Relaxed structures from a DFT study of these cases:
- cleavage on the (01-12) plane of Al2O3 (R-3c); corundum-type structure
- the (01-12) surface of Al2O3 (R-3c); corundum-type structure, cut between atomic planes 1.35 Å apart, with O outermost on both sides

They can include metastable forms, forms that only their symmetry keeps from distorting, and reference structures, such as a clean host or a free molecule. Many lattices were held, and may come from another functional. Learned potentials proposed many of the starting structures, and made any amorphous part.

A slab (20 Al and 30 O atoms), relaxed in r2SCAN with the first 10 atoms held:
50
Lattice="4.7554 0 0 0 5.1259 0 0 0 28.5" pbc="T T F"
O 3.106 1.926 13.206
O 4.027 4.489 13.206
Al 2.378 0.134 13.563
Al 0 2.696 13.563
O 0.922 1.25 14.271
O 1.457 3.813 14.271
Al 2.378 2.366 14.979
Al 0 4.929 14.979
O 3.106 0.574 15.336
O 4.027 3.137 15.336
O 3.147 1.109 6.296
O 3.987 3.672 6.296
Al 4.622 2.005 6.703
Al 2.512 4.568 6.703
O 0.933 0.527 7.21
O 1.446 3.09 7.21
Al 2.363 1.648 7.977
Al 0.015 4.211 7.977
O 4.022 2.388 8.431
O 3.112 4.95 8.431
O 1.644 1.566 9.701
O 0.734 4.129 9.701
Al 0.003 2.338 10.097
Al 2.375 4.901 10.097
O 3.832 0.894 10.809
O 3.302 3.457 10.809
Al 2.384 2.01 11.498
Al 4.75 4.573 11.498
O 1.644 0.22 11.854
O 0.735 2.783 11.854
O 1.644 2.28 16.688
O 0.735 4.843 16.688
Al 2.384 0.49 17.043
Al 4.75 3.053 17.043
O 3.832 1.606 17.733
O 3.302 4.169 17.733
Al 0.003 0.162 18.445
Al 2.375 2.725 18.445
O 1.644 0.934 18.841
O 0.734 3.497 18.841
O 4.022 0.112 20.111
O 3.112 2.675 20.111
Al 2.363 0.852 20.565
Al 0.015 3.415 20.565
O 0.933 1.973 21.332
O 1.446 4.536 21.332
Al 4.622 0.495 21.839
Al 2.512 3.058 21.839
O 3.147 1.391 22.246
O 3.987 3.954 22.246
